Relaxed surfaces of FeC3Y2Th (P4/mmm)

Miller indices refer to the conventional cell with roughly a = 3.7 Å, c = 8.8 Å. A slab's termination, or an adsorbate's site, needn't be the most stable one. Unless it was free, the lattice is the bulk crystal's, which may come from another functional.

A (110) slab (24 C, 8 Fe, 8 Th and 16 Y atoms), relaxed in r2SCAN:
56
Lattice="5.1529 0 0 0 18.0566 0 0 0 23.3494" pbc="T T F"
Th 0 4.514 7.685
Th 0 13.542 7.685
Fe 0 0 7.931
C 0 1.855 7.887
C 2.576 4.514 7.919
C 0 7.174 7.887
Fe 0 9.028 7.931
C 0 10.883 7.887
C 2.576 13.542 7.919
C 0 16.202 7.887
Y 2.576 1.991 7.958
Y 2.576 7.037 7.958
Y 2.576 11.019 7.958
Y 2.576 16.066 7.958
C 0 4.514 10.165
C 0 13.542 10.165
Fe 2.576 0 10.384
Y 0 1.932 10.391
C 2.576 1.916 10.372
Th 2.576 4.514 10.403
Y 0 7.097 10.391
C 2.576 7.113 10.372
Fe 2.576 9.028 10.384
C 2.576 10.944 10.372
Y 0 10.96 10.391
Th 2.576 13.542 10.403
Y 0 16.125 10.391
C 2.576 16.141 10.372
Th 0 4.514 12.946
Th 0 13.542 12.946
Fe 0 0 12.965
C 0 1.916 12.977
Y 2.576 1.932 12.959
C 0 7.113 12.977
Y 2.576 7.097 12.959
Fe 0 9.028 12.965
C 0 10.944 12.977
Y 2.576 10.96 12.959
C 0 16.141 12.977
Y 2.576 16.125 12.959
C 2.576 4.514 13.184
C 2.576 13.542 13.184
Fe 2.576 0 15.419
Y 0 1.991 15.391
C 0 4.514 15.431
Y 0 7.037 15.391
Fe 2.576 9.028 15.419
Y 0 11.019 15.391
C 0 13.542 15.431
Y 0 16.066 15.391
C 2.576 1.855 15.462
C 2.576 7.174 15.462
C 2.576 10.883 15.462
C 2.576 16.202 15.462
Th 2.576 4.514 15.664
Th 2.576 13.542 15.664

A (001) slab (6 C, 2 Fe, 2 Th and 4 Y atoms, net moment 0.1 μB), relaxed in r2SCAN with the first 5 atoms held:
14
Lattice="3.6437 0 0 0 3.6437 0 0 0 31.0402" pbc="T T F"
Fe 0 0 12.324
C 0 0 14.187
Y 1.822 1.822 14.202
Th 0 0 16.838
C 1.822 1.822 16.838
Th 0 0 7.93
C 1.822 1.822 8.126
C 0 0 10.448
Y 1.822 1.822 10.524
C 0 0 19.483
Y 1.822 1.822 19.469
Fe 0 0 21.345
C 0 0 23.175
Y 1.822 1.822 23.225

A (112) slab (30 C, 10 Fe, 10 Th and 20 Y atoms), relaxed in r2SCAN:
70
Lattice="5.1529 0 0 0 20.7907 0 0 0 26.4322" pbc="T T F"
Y 2.605 6.331 8.168
Y 2.614 16.727 8.168
Th 2.708 2.78 8.765
Th 2.511 13.176 8.764
Fe 5.108 8.029 8.921
Fe 0.111 18.425 8.921
C 0.17 2.905 9.008
C 5.049 13.3 9.008
C 5.003 9.569 9.641
C 0.216 19.965 9.64
C 1.201 7.165 9.755
C 4.018 17.561 9.755
Y 2.502 9.415 9.86
Y 2.717 19.811 9.861
C 2.784 4.868 9.954
C 2.435 15.263 9.954
Y 0.108 4.925 10.21
Y 5.111 15.321 10.21
C 2.699 1.403 10.715
C 2.52 11.799 10.715
Th 0.112 1.421 10.925
Th 5.107 11.816 10.924
Fe 2.582 6.579 11.049
Fe 2.637 16.974 11.049
Y 0.04 8.193 12.013
C 2.658 8.259 12.017
Y 0.026 18.588 12.013
C 2.561 18.654 12.017
C 0.124 3.636 12.333
Y 2.69 3.652 12.294
Y 2.53 14.047 12.294
C 5.095 14.031 12.333
C 0.031 0.095 13.236
Fe 0.187 5.297 13.246
C 0.035 10.491 13.237
Fe 5.032 15.693 13.246
Th 2.61 0.094 13.255
Th 2.609 10.49 13.255
Y 2.688 6.939 14.202
C 0.123 6.959 14.16
Y 2.531 17.334 14.202
C 5.096 17.354 14.161
C 2.655 2.329 14.478
Y 0.039 2.4 14.484
C 2.564 12.724 14.478
Y 0.027 12.795 14.484
Fe 2.58 4.013 15.441
Fe 2.639 14.408 15.442
Th 0.109 9.171 15.577
Th 5.11 19.567 15.577
C 2.696 9.183 15.776
C 2.523 19.578 15.776
Y 0.105 5.665 16.281
Y 5.114 16.06 16.282
C 2.784 5.722 16.54
C 2.435 16.117 16.54
Y 2.507 1.177 16.639
Y 2.713 11.573 16.639
C 1.189 3.428 16.733
C 4.028 13.823 16.732
C 5.014 1.021 16.836
C 0.207 11.417 16.838
C 0.178 7.688 17.486
C 5.041 18.083 17.486
Fe 5.11 2.554 17.582
Fe 0.109 12.951 17.58
Th 2.706 7.806 17.73
Th 2.514 18.201 17.73
Y 2.6 4.256 18.322
Y 2.619 14.651 18.323
